Relaxed point defects in Hf3ZrN2 (C2/m)

Each is one defect in a periodic cell, named by the atoms that it adds and removes. Nearby atoms may have rearranged, and its site needn't be the most stable one. Unless it was free, the lattice is the bulk crystal's, which may come from another functional.

One interstitial N atom (Hf36N25Zr12), relaxed in r2SCAN with the lattice free:
73
Lattice="0 -9.708 0 -5.3496 0 9.8476 -1.1194 0 -19.7183" pbc="T T T"
Hf -2.196 -6.475 -14.975
Hf -2.204 -3.24 -14.974
Hf -2.204 -0.001 -14.974
N -1.53 -8.093 -13.586
N -1.53 -4.856 -13.586
N -1.532 -1.621 -13.583
Hf -3.53 -8.1 -12.516
Hf -3.53 -4.849 -12.516
Hf -3.508 -1.621 -12.518
Zr -0.828 -9.706 -12.097
Zr -0.829 -6.475 -12.099
Zr -0.828 -3.243 -12.097
N -2.881 -6.475 -11.077
N -2.873 -3.237 -11.067
N -2.873 -0.004 -11.067
Hf -4.867 -6.475 -10.066
Hf -4.873 -3.204 -10.035
Hf -4.873 -0.037 -10.035
Hf -2.196 -8.097 -9.66
Hf -2.196 -4.852 -9.66
Hf -2.177 -1.621 -9.655
N -4.171 -8.092 -8.642
N -4.171 -4.858 -8.642
N -4.079 -1.621 -8.575
Zr -6.211 -8.091 -7.605
Zr -6.211 -4.858 -7.605
Zr -6.192 -1.621 -7.627
Hf -3.505 -9.701 -7.186
Hf -3.519 -6.475 -7.201
Hf -3.505 -3.248 -7.186
N -5.517 -6.475 -6.14
N -5.509 -3.238 -6.121
N -5.509 -0.003 -6.121
Hf -1.626 -8.09 -5.137
Hf -1.626 -4.859 -5.137
Hf -1.614 -1.621 -5.133
Hf -4.845 -8.09 -4.739
Hf -4.845 -4.859 -4.739
Hf -4.857 -1.621 -4.743
N -0.962 -3.238 -3.755
N -0.962 -0.003 -3.755
N -0.954 -6.475 -3.736
Hf -2.966 -9.701 -2.69
Hf -2.952 -6.475 -2.675
Hf -2.966 -3.248 -2.69
Zr -0.26 -8.091 -2.271
Zr -0.26 -4.858 -2.271
Zr -0.279 -1.621 -2.249
N -2.392 -1.621 -1.3
N -2.3 -8.092 -1.234
N -2.3 -4.858 -1.234
Hf -4.275 -8.097 -0.215
Hf -4.275 -4.852 -0.215
Hf -4.294 -1.621 -0.221
N -0.001 -1.621 -0.003
Hf -1.604 -6.475 0.19
Hf -1.598 -3.204 0.159
Hf -1.598 -0.037 0.159
N -3.59 -6.475 1.201
N -3.598 -3.237 1.191
N -3.598 -0.004 1.191
Zr -5.643 -9.706 2.221
Zr -5.642 -6.475 2.223
Zr -5.643 -3.243 2.221
Hf -2.941 -8.1 2.64
Hf -2.941 -4.849 2.64
Hf -2.963 -1.621 2.642
N -4.941 -8.093 3.71
N -4.941 -4.856 3.71
N -4.939 -1.621 3.707
Hf -4.275 -6.475 5.099
Hf -4.267 -3.24 5.098
Hf -4.267 -0.001 5.098
